Relaxed crystal structures

Co2TiGa (Fm-3m), relaxed in PBE:
{"group": "Fm-3m", "cell": {"a": 5.834}, "sites": [["Co", "8c", 0.25, 0.25, 0.25], ["Ti", "4a", 0, 0, 0], ["Ga", "4b", 0.5, 0.5, 0.5]]}

TiMnCo2 (Fm-3m), relaxed in PBE:
{"group": "Fm-3m", "cell": {"a": 5.842}, "sites": [["Co", "8c", 0.25, 0.25, 0.25], ["Ti", "4a", 0, 0, 0], ["Mn", "4b", 0.5, 0.5, 0.5]]}

TiFe2Co (F-43m), relaxed in PBE:
{"group": "F-43m", "cell": {"a": 5.803}, "sites": [["Ti", "4a", 0, 0, 0], ["Fe", "4b", 0.5, 0.5, 0.5], ["Fe", "4c", 0.25, 0.25, 0.25], ["Co", "4d", 0.75, 0.75, 0.75]]}

Co2TiO4 (Imma), relaxed in PBE:
{"group": "Imma", "cell": {"a": 6.003, "b": 5.789, "c": 8.548}, "sites": [["Co", "4a", 0, 0, 0], ["Ti", "4d", 0.25, 0.25, 0.75], ["Co", "4e", 0, 0.25, 0.3889], ["O", "8h", 0, 0.9799, 0.2499], ["O", "8i", 0.2389, 0.25, 0.9821]]}

TiMn4Co5 (P4/mmm), relaxed in PBE:
{"group": "P4/mmm", "cell": {"a": 2.899, "c": 14.263}, "sites": [["Ti", "1a", 0, 0, 0], ["Co", "2h", 0.5, 0.5, 0.1026], ["Mn", "2g", 0, 0, 0.2045], ["Co", "2h", 0.5, 0.5, 0.3029], ["Mn", "2g", 0, 0, 0.4014], ["Co", "1d", 0.5, 0.5, 0.5]]}

TiFe6Co3 (P4/mmm), relaxed in PBE:
{"group": "P4/mmm", "cell": {"a": 2.889, "c": 14.244}, "sites": [["Co", "1a", 0, 0, 0], ["Fe", "2h", 0.5, 0.5, 0.098], ["Fe", "2g", 0, 0, 0.1975], ["Fe", "2h", 0.5, 0.5, 0.2956], ["Co", "2g", 0, 0, 0.3947], ["Ti", "1d", 0.5, 0.5, 0.5]]}

TiFe6Co3 (Cmmm), relaxed in PBE:
{"group": "Cmmm", "cell": {"a": 4.028, "b": 20.163, "c": 2.91}, "sites": [["Ti", "2a", 0, 0, 0], ["Co", "2c", 0.5, 0, 0.5], ["Co", "4j", 0, 0.1017, 0.5], ["Fe", "4i", 0, 0.3981, 0], ["Fe", "4i", 0, 0.2011, 0], ["Fe", "4j", 0, 0.3003, 0.5]]}

TiFe6Co3 (Pmmm), relaxed in PBE:
{"group": "Pmmm", "cell": {"a": 4.031, "b": 20.172, "c": 2.91}, "sites": [["Fe", "1a", 0, 0, 0], ["Co", "1d", 0.5, 0, 0.5], ["Ti", "2o", 0.5, 0.1026, 0], ["Co", "2n", 0, 0.101, 0.5], ["Fe", "2m", 0, 0.2037, 0], ["Co", "2p", 0.5, 0.2035, 0.5], ["Fe", "2o", 0.5, 0.3028, 0], ["Fe", "2n", 0, 0.3014, 0.5], ["Fe", "2m", 0, 0.4013, 0], ["Fe", "2p", 0.5, 0.4011, 0.5], ["Fe", "1f", 0.5, 0.5, 0], ["Co", "1g", 0, 0.5, 0.5]]}

Gd5TiCo2 (I4/mcm), relaxed in PBE:
{"group": "I4/mcm", "cell": {"a": 7.492, "c": 14.207}, "sites": [["Gd", "4c", 0, 0, 0], ["Gd", "16l", 0.172, 0.672, 0.1336], ["Ti", "4a", 0, 0, 0.25], ["Co", "8h", 0.3872, 0.8872, 0]]}
